Sr6As3ICl2 (C2/m)

This crystal was built from Sr2AsCl (R-3m; itself a constructed crystal) by replacing 33.3% of the Cl by I in an ordered pattern.

The geometry is from r2SCAN (our DFT code, 500 eV cutoff) under symmetry constraints. Single-point runs followed with the hybrid HSE06 (VASP). Values from PBEsol (our DFT code) follow a separate relaxation.

Computing times, on virtual CPUs of a shared AMD EPYC server
Method | k-points | One run
r2SCAN (our DFT code) | 4×4×4 | 89 s on 1 CPU
PBEsol (our DFT code) | 4×4×4 | 56 s on 1 CPU
r2SCAN+SOC (our DFT code) | 4×4×4 | 67 s on 6 CPUs
TM (VASP) | 4×4×4 | not given
HSE06 (VASP) | 2×2×2 | not given
DD-PBE0 (VASP) | 2×2×2 | not given
One run is the wall time to compute the 12-atom cell from scratch, at fixed geometry with those k-points, plus any analysis of its bands, orbitals and charges, which differs between methods. One run of DD-PBE0 (VASP) leaves out the run for its permittivity.

Spin-orbit coupling is left out of the properties listed below, though the crystal holds I. The formation energy's elemental references include the I2 molecule.

data_Sr6As3ICl2
_symmetry_space_group_name_H-M 'C2/m'
_symmetry_Int_Tables_number 12
_cell_length_a 7.887
_cell_length_b 13.657
_cell_length_c 7.836
_cell_angle_alpha 90
_cell_angle_beta 109.59
_cell_angle_gamma 90
loop_
_atom_site_label
_atom_site_fract_x
_atom_site_fract_y
_atom_site_fract_z
I1 0 0.5 0.5
Cl1 0 0.1675 0.5
As1 0 0 0
As2 0 0.3354 0
Sr1 0.2336 0.1711 0.2142
Sr2 0.7459 0 0.2129

Sr has 3 As at 3.01 to 3.10, 2 Cl at 3.34 to 3.36 and 1 I at 3.43 Å.

At 0 K, r2SCAN finds no imaginary vibration at the zone centre. Its r2SCAN energy of mixing from Sr2AsCl and Sr2AsI in the R-3m structure is +16 meV/atom.

Property | r2SCAN | HSE06 | PBEsol
Band gap (eV) | 1.74 | 2.12 | 1.27
Formation energy (eV/atom) | −1.887 | n/a | −1.639
Volume per atom (Å³) | 33.13 | n/a | 31.80
Mean static permittivity | 14.0 | n/a | 15.8
Bulk modulus (GPa) | n/a | n/a | 30
Harmonic-mean hole mass (m_e) | 0.72 | n/a | 0.57

In r2SCAN the gap is indirect; the valence edge is mainly As p; the conduction edge is mainly Sr d.